Relaxed surfaces of Co (P63/mmc)

Miller indices refer to the conventional cell with roughly a = 2.5 Å, c = 4.0 Å. A slab's termination, or an adsorbate's site, needn't be the most stable one. Unless it was free, the lattice is the bulk crystal's, which may come from another functional.

A (0001) slab (Co8, net moment 14.1 μB), relaxed in r2SCAN:
8
Lattice="2.4711 0 0 -1.2355 2.14 0 0 0 28.0824" pbc="T T F"
Co 0 1.427 7.036
Co 1.236 0.713 8.961
Co 0 1.427 11.038
Co 1.236 0.713 13.002
Co 0 1.427 15.081
Co 1.236 0.713 17.044
Co 0 1.427 19.121
Co 1.236 0.713 21.047

A (10-10) slab (Co14, net moment 25.1 μB), relaxed in r2SCAN:
14
Lattice="2.4711 0 0 0 4.0178 0 0 0 27.5736" pbc="T T F"
Co 1.236 3.013 7.088
Co 0 1.004 7.705
Co 0 3.013 9.139
Co 1.236 1.004 9.85
Co 1.236 3.013 11.29
Co 0 1.004 12.002
Co 0 3.013 13.427
Co 1.236 1.004 14.147
Co 1.236 3.013 15.571
Co 0 1.004 16.283
Co 0 3.013 17.723
Co 1.236 1.004 18.435
Co 1.236 3.013 19.868
Co 0 1.004 20.486

A (10-11) slab (Co14, net moment 25.4 μB), relaxed in r2SCAN:
14
Lattice="2.4711 0 0 1.2355 4.5522 0 0 0 25.6677" pbc="T T F"
Co 2.157 2.027 7.06
Co 1.246 4.231 7.274
Co 1.163 0.976 8.919
Co 2.472 3.142 9.166
Co 3.677 4.504 10.789
Co 1.237 2.117 11.091
Co 2.463 3.5 12.68
Co 2.479 1.103 12.988
Co 1.234 2.485 14.577
Co 1.265 0.098 14.879
Co 2.47 1.461 16.501
Co 1.308 3.627 16.749
Co 1.225 0.371 18.394
Co 2.785 2.575 18.607

A (20-21) slab (Co20, net moment 36.2 μB), relaxed in r2SCAN:
20
Lattice="2.4711 0 0 1.2355 8.3157 0 0 0 23.4981" pbc="T T F"
Co 1.236 0.782 7.09
Co 1.236 6.962 7.253
Co 1.236 4.689 8.035
Co 2.471 2.55 8.182
Co 2.471 0.235 9.057
Co 2.471 6.402 9.264
Co 2.471 4.141 10.111
Co 1.236 1.985 10.253
Co 2.471 8.018 11.155
Co 1.236 5.865 11.335
Co 1.236 3.58 12.163
Co 2.471 1.427 12.344
Co 1.236 7.459 13.245
Co 2.471 5.303 13.388
Co 2.471 3.043 14.235
Co 1.236 0.894 14.441
Co 2.471 6.894 15.316
Co 1.236 4.755 15.463
Co 1.236 2.483 16.245
Co 2.471 0.347 16.408
